Relaxed point defects in Ba3LiBiTe2 (Cmce)

Each is one defect in a periodic cell, named by the atoms that it adds and removes. Nearby atoms may have rearranged, and its site needn't be the most stable one. Unless it was free, the lattice is the bulk crystal's, which may come from another functional.

One interstitial H atom (Ba24Bi8HLi8Te16, charge +1), loosely relaxed in r2SCAN+rVV10:
57
Lattice="-10.5667 3.5928 0 0 14.371 0 0 7.1855 -14.2399" pbc="T T T"
Li -1.676 18.001 -14.227
Li -8.855 21.594 -14.224
Bi -10.548 16.002 -12.662
Bi -10.555 23.205 -12.599
Te -3.498 9.259 -12.521
Te -7.04 12.846 -12.525
Te -3.497 16.443 -12.532
Te -7.033 20.029 -12.537
Ba -7.019 9.295 -12.376
Ba -3.527 12.873 -12.39
Ba -7.007 16.472 -12.379
Ba -3.526 20.066 -12.375
Ba -10.555 12.323 -12.343
Ba -10.545 19.487 -12.254
H -10.471 11.129 -9.917
Ba -10.53 15.993 -9.211
Ba -10.557 8.567 -9.096
Ba -3.63 9.284 -8.99
Ba -6.907 12.893 -8.994
Ba -3.51 16.458 -8.987
Ba -7.01 20.046 -8.993
Te -3.471 5.684 -8.808
Te -7.088 9.263 -8.809
Te -3.456 12.813 -8.825
Te -7.012 16.424 -8.811
Bi -10.54 19.544 -8.731
Bi -10.553 12.514 -8.649
Li -1.709 7.182 -7.079
Li -8.822 10.779 -7.076
Li -1.663 14.351 -7.105
Li -8.843 17.945 -7.104
Bi -10.537 16.239 -5.579
Bi -10.548 9.156 -5.519
Te -3.495 8.735 -5.436
Te -7.035 12.321 -5.429
Te -3.491 15.902 -5.436
Te -7.033 19.497 -5.43
Ba -3.522 5.084 -5.229
Ba -7.006 8.684 -5.229
Ba -3.508 12.283 -5.228
Ba -6.994 15.876 -5.239
Ba -10.545 20.039 -5.117
Ba -10.542 12.806 -4.998
Ba -10.547 9.291 -2.002
Ba -10.549 16.478 -2.024
Ba -7.008 5.117 -1.86
Ba -3.522 8.718 -1.85
Ba -3.521 15.89 -1.865
Ba -6.996 12.316 -1.844
Te -3.508 5.152 -1.699
Te -7.024 8.753 -1.698
Te -3.499 12.338 -1.692
Te -7.028 15.932 -1.696
Bi -10.548 5.602 -1.64
Bi -10.544 12.786 -1.577
Li -1.689 3.628 -0.035
Li -8.84 7.218 -0.027

One interstitial H atom (Ba24Bi8HLi8Te16, charge -1), loosely relaxed in r2SCAN+rVV10:
57
Lattice="-10.5667 3.5928 0 0 14.371 0 0 7.1855 -14.2399" pbc="T T T"
Li -1.657 17.959 -14.227
Li -8.823 21.606 -14.177
Te -3.435 9.066 -12.683
Te -7.142 12.931 -12.683
Bi -0.064 12.389 -12.613
Bi -10.534 23.158 -12.594
Te -3.529 16.334 -12.537
Te -7.038 20.02 -12.541
Ba -7.056 16.454 -12.366
Ba -3.532 19.979 -12.36
Ba -10.558 12.276 -12.262
Ba -6.896 9.393 -12.24
Ba -3.687 12.654 -12.23
Ba -0.013 15.851 -12.248
H -5.284 11.02 -10.673
Ba -0.043 5.097 -9.109
Ba -3.67 9.385 -9.14
Ba -6.892 12.66 -9.15
Ba -10.52 15.841 -9.106
Ba -3.529 16.45 -8.986
Ba -7.022 19.968 -9.008
Te -3.546 5.657 -8.817
Bi -10.56 12.384 -8.777
Te -7.022 16.329 -8.811
Te -7.149 9.071 -8.683
Te -3.401 12.92 -8.685
Bi -10.544 19.572 -8.731
Li -1.742 7.263 -7.186
Li -8.904 10.797 -7.125
Li -1.628 14.397 -7.083
Li -8.875 17.951 -7.114
Bi -0.045 5.621 -5.498
Bi -10.535 16.374 -5.464
Te -7.044 5.141 -5.432
Te -3.547 8.779 -5.449
Te -7.035 12.325 -5.447
Te -3.51 15.969 -5.436
Ba -3.541 5.149 -5.256
Ba -7.011 15.866 -5.266
Ba -7.056 8.711 -5.214
Ba -3.507 12.314 -5.224
Ba -0.006 9.298 -5.138
Ba -10.555 20.101 -5.141
Ba -0.028 5.724 -1.983
Ba -10.541 16.478 -1.979
Ba -7.043 5.135 -1.886
Ba -7.021 12.336 -1.868
Ba -3.525 15.877 -1.913
Ba -3.536 8.69 -1.849
Bi -0.002 2.021 -1.669
Te -3.544 5.147 -1.678
Te -7.062 8.79 -1.705
Te -3.507 12.315 -1.689
Te -7.023 15.957 -1.677
Bi -10.544 12.792 -1.614
Li -1.696 3.6 -0.02
Li -8.935 7.234 -0.033

One interstitial H atom (Ba24Bi8HLi8Te16, atomic moments summing to 0.4 μB), relaxed in r2SCAN+rVV10:
57
Lattice="-10.5667 3.5928 0 0 14.371 0 0 7.1855 -14.2399" pbc="T T T"
Li -1.691 17.994 -14.226
Bi -10.538 16.006 -12.632
Te -7.035 20.021 -12.552
Bi -10.547 23.188 -12.641
Te -3.498 9.253 -12.548
Te -7.023 12.837 -12.547
Te -3.497 16.442 -12.524
Ba -7.008 9.282 -12.376
Ba -3.51 12.881 -12.374
Ba -7.007 16.471 -12.364
Ba -3.529 20.066 -12.374
Ba -10.546 12.304 -12.234
Ba -10.547 19.482 -12.24
Ba -10.545 8.718 -9.195
Ba -10.536 15.887 -9.123
Ba -3.515 9.308 -8.996
Ba -6.991 12.903 -9.01
Ba -3.504 16.493 -8.972
Ba -7.004 20.079 -8.981
Te -3.495 5.679 -8.818
Te -7.022 9.252 -8.809
Te -3.483 12.864 -8.821
Te -7.011 16.453 -8.812
Bi -10.541 12.409 -8.727
Bi -10.532 19.608 -8.722
Li -8.828 10.796 -7.192
Li -1.693 7.23 -7.141
Li -1.657 14.381 -7.134
Li -8.852 17.978 -7.13
Bi -0.039 5.483 -5.608
Te -6.978 12.393 -5.495
Bi -10.536 16.336 -5.519
Te -7.044 5.195 -5.423
Te -3.505 8.752 -5.421
Te -3.496 15.944 -5.422
Ba -6.999 15.918 -5.251
Ba -3.583 5.137 -5.242
Ba -7.073 8.805 -5.179
Ba -3.495 12.312 -5.248
Ba -10.494 12.81 -5.082
Ba -10.546 19.983 -5.087
H -9.338 10.32 -4.243
Ba -10.508 9.313 -2.056
Ba -10.553 16.47 -2.012
Ba -7.003 5.12 -1.866
Ba -3.51 8.719 -1.862
Ba -7.06 12.275 -1.928
Ba -3.52 15.902 -1.866
Te -3.481 5.165 -1.706
Te -7.001 8.725 -1.658
Te -3.526 12.345 -1.692
Te -7.029 15.928 -1.704
Bi -10.545 5.596 -1.613
Bi -0.014 9.202 -1.585
Li -1.648 3.627 -0.016
Li -8.86 7.207 -0.001
Li -8.855 14.383 -0.007
